Relaxed crystal structures

LaAg3SnO5 (I4/mmm), relaxed in r2SCAN+rVV10:
{"group": "I4/mmm", "cell": {"a": 5.979, "c": 17.462}, "sites": [["Ag", "4e", 0, 0, 0.115], ["Ag", "8f", 0.25, 0.25, 0.25], ["La", "4c", 0, 0.5, 0], ["Sn", "4e", 0, 0, 0.3965], ["O", "4e", 0, 0, 0.2804], ["O", "16m", 0.2347, 0.2347, 0.4178]]}

LaAg3SnO5 (C2/m), relaxed in r2SCAN+rVV10:
{"group": "C2/m", "cell": {"a": 6.263, "b": 16.743, "c": 6.617, "beta": 109.54}, "sites": [["Ag", "2a", 0, 0, 0], ["Ag", "2d", 0.5, 0, 0.5], ["Ag", "4h", 0, 0.0924, 0.5], ["Ag", "4h", 0, 0.3175, 0.5], ["Sn", "4g", 0, 0.4055, 0], ["La", "4g", 0, 0.191, 0], ["O", "4i", 0.4303, 0, 0.1715], ["O", "8j", 0.8373, 0.101, 0.177], ["O", "8j", 0.4133, 0.1871, 0.1716]]}

LaAg3SnO5 (P1), relaxed in r2SCAN+rVV10:
{"group": "P1", "cell": {"a": 7.552, "b": 7.592, "c": 24.267, "alpha": 87.75, "beta": 89.63, "gamma": 120.04}, "sites": [["La", "1a", 0, 0, 0], ["La", "1a", 0.8121, 0.1432, 0.1312], ["La", "1a", 0.8082, 0.6435, 0.1311], ["La", "1a", 0.3103, 0.1418, 0.1322], ["La", "1a", 0.6301, 0.2866, 0.2601], ["La", "1a", 0.4471, 0.4319, 0.3863], ["La", "1a", 0.4442, -0.0742, 0.3865], ["La", "1a", -0.0468, 0.4309, 0.3864], ["Sn", "1a", 0.4832, 0.5028, 0.0085], ["Sn", "1a", 0.4948, -0.008, 0.0089], ["Sn", "1a", -0.0112, 0.4992, 0.0089], ["Sn", "1a", 0.3083, 0.642, 0.1353], ["Sn", "1a", 0.1275, 0.7866, 0.2615], ["Sn", "1a", 0.1276, 0.2844, 0.2615], ["Sn", "1a", 0.6294, 0.7865, 0.2614], ["Sn", "1a", -0.0532, -0.0708, 0.3895], ["O", "1a", 0.4468, 0.5038, 0.0944], ["O", "1a", 0.45, 0.9288, 0.0945], ["O", "1a", 0.0351, 0.5128, 0.0942], ["O", "1a", 0.1916, 0.8041, 0.9962], ["O", "1a", 0.1792, 0.3866, 0.9976], ["O", "1a", 0.6138, 0.8076, 1.0039], ["O", "1a", 0.4926, 0.5243, 0.9203], ["O", "1a", 0.5476, 0.0199, 0.9217], ["O", "1a", 0.933, 0.5004, 0.9233], ["O", "1a", 0.7891, 0.1959, 0.0279], ["O", "1a", 0.7856, 0.5936, 0.0267], ["O", "1a", 0.3918, 0.1966, 0.0221], ["O", "1a", -0.0159, -0.0175, 0.0985], ["O", "1a", 0.0601, 0.0354, 0.9018], ["O", "1a", 0.0896, 0.8015, 0.3462], ["O", "1a", 0.0882, 0.2098, 0.3461], ["O", "1a", 0.6784, 0.8004, 0.3463], ["O", "1a", 0.8256, 0.0931, 0.2429], ["O", "1a", 0.8254, 0.6801, 0.243], ["O", "1a", 0.2397, 0.0939, 0.2425], ["O", "1a", 0.167, 0.7701, 0.1791], ["O", "1a", 0.1663, 0.3614, 0.1791], ["O", "1a", 0.5779, 0.7707, 0.1785], ["O", "1a", 0.4276, 0.4802, 0.2845], ["O", "1a", 0.4276, 0.8852, 0.2844], ["O", "1a", 0.0224, 0.4801, 0.2847], ["O", "1a", 0.6419, 0.3042, 0.1659], ["O", "1a", 0.6179, 0.2681, 0.3575], ["O", "1a", 0.8002, 0.0693, 0.429], ["O", "1a", 0.7964, 0.6355, 0.4297], ["O", "1a", 0.2302, 0.0667, 0.43], ["O", "1a", 0.277, 0.5898, 0.428], ["O", "1a", 0.4774, 0.5739, 0.5873], ["O", "1a", -0.0015, 0.5982, 0.5855], ["O", "1a", 0.0602, 0.0839, 0.5918], ["O", "1a", 0.5923, 0.0921, 0.5847], ["O", "1a", 0.3146, 0.5181, 0.7553], ["O", "1a", 0.8432, 0.576, 0.7519], ["O", "1a", 0.2777, 0.0471, 0.7449], ["O", "1a", 0.7138, 0.0458, 0.7525], ["Ag", "1a", 0.3608, 0.5873, 0.5097], ["Ag", "1a", 0.8781, 0.6182, 0.5098], ["Ag", "1a", 0.1702, 0.0854, 0.5123], ["Ag", "1a", 0.7158, 0.0725, 0.5094], ["Ag", "1a", 0.531, 0.3305, 0.5856], ["Ag", "1a", 0.0271, 0.3394, 0.5911], ["Ag", "1a", 0.7713, 0.8225, 0.5948], ["Ag", "1a", 0.2954, 0.8445, 0.5865], ["Ag", "1a", 0.3938, 0.5489, 0.6712], ["Ag", "1a", 0.9175, 0.5817, 0.6689], ["Ag", "1a", 0.1638, 0.0667, 0.6696], ["Ag", "1a", 0.6524, 0.0663, 0.6688], ["Ag", "1a", 0.5553, 0.3165, 0.7486], ["Ag", "1a", 0.0133, 0.2845, 0.7549], ["Ag", "1a", 0.7766, 0.8092, 0.7529], ["Ag", "1a", 0.2852, 0.7774, 0.7524], ["Ag", "1a", 0.3929, 0.5313, 0.8389], ["Ag", "1a", 0.8957, 0.5344, 0.8357], ["Ag", "1a", 0.166, 0.0403, 0.8235], ["Ag", "1a", 0.6195, 0.0261, 0.8363], ["Ag", "1a", 0.5163, 0.2721, 0.8987], ["Ag", "1a", 1.0045, 0.2815, 0.8945], ["Ag", "1a", 0.7676, 0.7803, 0.8911], ["Ag", "1a", 0.2454, 0.7654, 0.8969]]}

LaAg3SnO5 (P21), relaxed in r2SCAN+rVV10:
{"group": "P2_1", "cell": {"a": 3.918, "b": 5.98, "c": 13.437, "beta": 88.59}, "sites": [["Sn", "2a", -0.0091, 0, 0.1042], ["La", "2a", 0.4907, 0.4583, 0.123], ["O", "2a", -0.0265, 0.2402, 0.2112], ["O", "2a", 0.9923, 0.7079, 0.1797], ["O", "2a", -0.001, 0.3282, 0.0265], ["O", "2a", 0.493, 1.0412, 0.0775], ["O", "2a", 0.1255, 0.1547, 0.5132], ["Ag", "2a", 0.4912, 0.4122, 0.5024], ["Ag", "2a", 0.0081, 0.1926, 0.3619], ["Ag", "2a", 0.9643, 0.7006, 0.3345]]}

LaAg3SnO5 (P-1), relaxed in r2SCAN+rVV10:
{"group": "P-1", "cell": {"a": 3.883, "b": 6.282, "c": 14.289, "alpha": 109.33, "beta": 107.39, "gamma": 85.04}, "sites": [["Sn", "2i", 0.1491, 0.2379, 0.0982], ["La", "2i", 0.6088, 0.7572, 0.1344], ["O", "2i", 0.1848, 0.5794, 0.1869], ["O", "2i", 0.524, 0.1547, 0.2138], ["O", "2i", 0.5985, 0.3293, 0.0595], ["O", "2i", -0.0018, 0.897, 0.0642], ["O", "2i", 0.6542, 0.7704, 0.5061], ["Ag", "1g", 0, 0.5, 0.5], ["Ag", "1b", 0, 0, 0.5], ["Ag", "2i", 0.381, 0.6645, 0.3471], ["Ag", "2i", 0.4193, 0.1869, 0.35]]}

LaAg3SnO5 (P2), relaxed in r2SCAN+rVV10:
{"group": "P2", "cell": {"a": 7.522, "b": 21.567, "c": 7.556, "beta": 90.57}, "sites": [["Sn", "2e", 0.25, 0.06, 0.0001], ["Sn", "2e", 0.5028, 0.1811, 0.2583], ["Sn", "2e", 0.0007, 0.9354, 0.2515], ["Sn", "2e", 0.2492, 0.8116, 0.4998], ["La", "2e", 0.2468, 0.0615, 0.5001], ["La", "2e", 0.0029, 0.1879, 0.2385], ["La", "2e", 0.4995, 0.9362, 0.2477], ["La", "2e", 0.2397, 0.8114, -0.0068], ["O", "2e", 0.2043, -0.0047, 0.1994], ["O", "2e", 0.2033, -0.0048, 0.8019], ["O", "1c", 0.5, 0.0173, 0], ["O", "1b", 0, 0.9749, 0.5], ["O", "1d", 0.5, -0.005, 0.5], ["O", "2e", 0.2957, 0.1175, 0.2116], ["O", "2e", 0.2935, 0.1172, 0.788], ["O", "1a", 0, 0.1021, 0], ["O", "1d", 0.5, 0.1383, 0.5], ["O", "1b", 0, 0.127, 0.5], ["O", "2e", 0.2085, 0.8738, 0.2942], ["O", "2e", 0.2074, 0.8747, 0.7042], ["O", "1a", 0, 0.8893, 0], ["O", "1d", 0.5, 0.8472, 0.5], ["O", "1c", 0.5, 0.8632, 0], ["O", "2e", 0.2919, 0.2402, 0.3022], ["O", "2e", 0.2813, 0.2384, 0.6953], ["O", "1c", 0.5, 0.2049, 0], ["O", "1a", 0, 0.2548, 0], ["O", "2e", 0.2763, 0.7531, 0.2645], ["O", "2e", 0.2889, 0.7536, 0.7234], ["O", "1b", 0, 0.7775, 0.5], ["O", "2e", 0.0727, 0.4133, 0.2388], ["O", "2e", 0.6229, 0.4254, 0.252], ["O", "2e", 0.3855, 0.5675, 0.2476], ["O", "2e", 0.8779, 0.5985, 0.2486], ["Ag", "1a", 0, 0.3573, 0], ["Ag", "1b", 0, 0.4194, 0.5], ["Ag", "1c", 0.5, 0.4141, 0], ["Ag", "1d", 0.5, 0.427, 0.5], ["Ag", "1a", 0, 0.6015, 0], ["Ag", "1b", 0, 0.5921, 0.5], ["Ag", "1c", 0.5, 0.5599, 0], ["Ag", "1d", 0.5, 0.5562, 0.5], ["Ag", "2e", 0.2172, 0.4923, 0.2331], ["Ag", "2e", 0.784, 0.5054, 0.2421], ["Ag", "2e", 0.2399, 0.3362, 0.3268], ["Ag", "2e", 0.6814, 0.3324, 0.3085], ["Ag", "2e", 0.3224, 0.6601, 0.2466], ["Ag", "2e", 0.6593, 0.6612, 0.3831], ["Ag", "2e", 0.3102, 0.2871, 0.0124], ["Ag", "2e", -0.0108, 0.7081, 0.2573]]}

La2Ag8Sn2O11 (P1), relaxed in r2SCAN+rVV10:
{"group": "P1", "cell": {"a": 7.534, "b": 7.6, "c": 14.243, "alpha": 97.16, "beta": 82.36, "gamma": 119.92}, "sites": [["La", "1a", 0, 0, 0], ["La", "1a", 0.785, 0.2014, 0.2238], ["La", "1a", 0.784, 0.6978, 0.2235], ["La", "1a", 0.2891, 0.2009, 0.2237], ["Sn", "1a", 0.4818, 0.5066, 0.0136], ["Sn", "1a", 0.4944, 0.9953, 0.0138], ["Sn", "1a", 0.9892, 0.5042, 0.0144], ["Sn", "1a", 0.2833, 0.7011, 0.2332], ["O", "1a", 0.4295, 0.5459, 0.1611], ["O", "1a", 0.4334, 0.9686, 0.1611], ["O", "1a", 0.0187, 0.5542, 0.1609], ["O", "1a", 0.1939, 0.8032, 0.9919], ["O", "1a", 0.1792, 0.3841, 0.9958], ["O", "1a", 0.6148, 0.8089, 0.0051], ["O", "1a", 0.5041, 0.4869, 0.8624], ["O", "1a", 0.5679, 0.9879, 0.8644], ["O", "1a", 0.9487, 0.4698, 0.8687], ["O", "1a", 0.7832, 0.2095, 0.0491], ["O", "1a", 0.7802, 0.6041, 0.0471], ["O", "1a", 0.3891, 0.2073, 0.04], ["O", "1a", 0.9654, 0.0262, 0.1693], ["O", "1a", 0.074, 0.9927, 0.8328], ["O", "1a", 0.1243, 0.8556, 0.3016], ["O", "1a", 0.1295, 0.4232, 0.3023], ["O", "1a", 0.5641, 0.8585, 0.3001], ["O", "1a", 0.6086, 0.3793, 0.2966], ["O", "1a", 0.3689, 0.4203, 0.5755], ["O", "1a", 0.895, 0.4809, 0.5759], ["O", "1a", 0.3284, 0.9475, 0.5654], ["O", "1a", 0.7635, 0.9497, 0.5689], ["Ag", "1a", 0.5119, 0.4122, 0.4385], ["Ag", "1a", 0.0248, 0.447, 0.4409], ["Ag", "1a", 0.199, 0.9144, 0.4399], ["Ag", "1a", 0.6394, 0.8941, 0.4375], ["Ag", "1a", 0.6075, 0.2178, 0.5751], ["Ag", "1a", 0.0672, 0.1841, 0.5716], ["Ag", "1a", 0.8234, 0.712, 0.5752], ["Ag", "1a", 0.3245, 0.6752, 0.5869], ["Ag", "1a", 0.4253, 0.4569, 0.7201], ["Ag", "1a", 0.9261, 0.4679, 0.7193], ["Ag", "1a", 0.1968, 0.9707, 0.6986], ["Ag", "1a", 0.6575, 0.9629, 0.7152], ["Ag", "1a", 0.5362, 0.2276, 0.8251], ["Ag", "1a", 0.0263, 0.239, 0.8179], ["Ag", "1a", 0.7818, 0.7359, 0.8123], ["Ag", "1a", 0.2701, 0.7227, 0.8191]]}

LaAg3SnO5 (P21/c), relaxed in r2SCAN+rVV10:
{"group": "P2_1/c", "cell": {"a": 18.388, "b": 5.827, "c": 11.367, "beta": 106.27}, "sites": [["Ag", "4e", 0.1219, 0.0136, 0.2868], ["Ag", "4e", 0.2431, 0.2192, 0.4908], ["Ag", "4e", 0.2459, 0.7272, 0.5533], ["Ag", "4e", 0.2519, 0.6537, 0.3042], ["Ag", "4e", 0.2565, 0.1757, 0.2452], ["Ag", "4e", 0.369, 0.014, 0.667], ["La", "4e", 0.0638, 0.5309, 0.3921], ["La", "4e", 0.4377, 0.5279, 0.8294], ["Sn", "4e", 0.0839, 0.0382, 0.5911], ["Sn", "4e", 0.4153, 0.0438, 0.01], ["O", "4e", 0.0004, 0.7177, 0.0411], ["O", "4e", 0.0377, 0.217, 0.7109], ["O", "4e", 0.1364, 0.6328, 0.2488], ["O", "4e", 0.1371, 0.6392, 0.983], ["O", "4e", 0.1569, 0.1897, 0.0819], ["O", "4e", 0.3432, 0.182, 0.4254], ["O", "4e", 0.3562, 0.6074, 0.6183], ["O", "4e", 0.368, 0.6429, 0.3559], ["O", "4e", 0.4584, 0.2287, 0.1699], ["O", "4e", 0.4986, 0.7147, 0.5452]]}
